Hexagonal ScSeH from first principles

ScSeH was modelled from ScSH (P-6m2; itself a constructed crystal) by replacing S by Se.

r2SCAN: meta-GGA DFT (VASP), gave the structure
HSE06: hybrid DFT (VASP), relaxed for itself

Computing times, on virtual CPUs of a shared Intel Xeon server
Method | k-points | One run
r2SCAN (VASP) | 9×9×8 | not given
MS2 (GPAW) | 9×9×8 | 31 s on 2 CPUs
mTASK (VASP) | 9×9×8 | not given
PBE0 (VASP) | 4×4×4 | not given
HSE06 (VASP) | 4×4×4 | not given
RPA@r2SCAN (VASP) | n/a | not given
One run is the wall time to compute the 3-atom cell from scratch, at fixed geometry with those k-points, plus any analysis of its bands, orbitals and charges, which differs between methods. Semilocal runs correct the energies, forces and stresses of PBE0 (VASP) and HSE06 (VASP) for a coarse k-mesh, and a single run's time leaves them out. The RPA's time for a cell covers about twenty starts of its program, on the primitive cell and several k-meshes, which count as one run.

A mobility here is the drift mobility that phonons alone allow, with no impurities, defects or alloy disorder; a Hall mobility can be 0.6 to 2 times that. It is from the Boltzmann equation at the r2SCAN geometry, with bands fitted to a separate HSE06 run and spin–orbit coupling added. The phonons and couplings are PBEsol's, as the program for them takes no meta-GGA. The phonons are adjusted to match the speeds of sound and zone-centre vibrations of r2SCAN (VASP), and PBEsol's permittivity is lowered by a rule tuned to measured ones. In tests with r2SCAN the mobility was 0.7 to 1.2 times the highest measured one for the purest crystals (Si, Ge, GaAs and InP). Across 33 crystals this ratio was typically 1.3, as it was with PBEsol, and between 0.8 and 5 in four cases out of five. A change of under about 10% can be numerical. The HSE06 k-mesh is coarse, which can put its gap about 0.05 eV off.

data_ScSeH
_symmetry_space_group_name_H-M 'P-6m2'
_symmetry_Int_Tables_number 187
_cell_length_a 3.612
_cell_length_b 3.612
_cell_length_c 3.706
_cell_angle_alpha 90
_cell_angle_beta 90
_cell_angle_gamma 120
loop_
_atom_site_label
_atom_site_fract_x
_atom_site_fract_y
_atom_site_fract_z
H1 0.3333 0.6667 0
Se1 0.6667 0.3333 0.5
Sc1 0 0 0

Property | Method and value
Band gap (eV) | r2SCAN gives 1.07, HSE06 gives 1.50
Formation energy (eV/atom) | r2SCAN gives −1.418, HSE06 gives −1.417
Volume per atom (Å³) | r2SCAN gives 13.96, HSE06 gives 13.79
Electron mobility at 300 K (mean over directions), in cm²/(V s) | r2SCAN gives 96

In r2SCAN the gap is direct; the valence edge is mainly Se p, H s and Sc d; the conduction edge is mainly Sc d. PBE0 typically makes a semiconductor's gap 0.5 eV too wide. The hybrid PBE0 in the program VASP disagrees on the band gap, giving 2.16 eV. LDA in the program GPAW disagrees on the band gap, giving 0.55 eV.

At 0 K, r2SCAN finds no imaginary vibration at the zone centre. The RPA's numerical error is about 5 meV per atom in a crystal with a clear gap and 15 in one without, or at times three times that, so it doesn't resolve smaller differences. In RPA@r2SCAN (VASP), at the r2SCAN geometry, this crystal's formation energy from the elements is −1.385 eV/atom.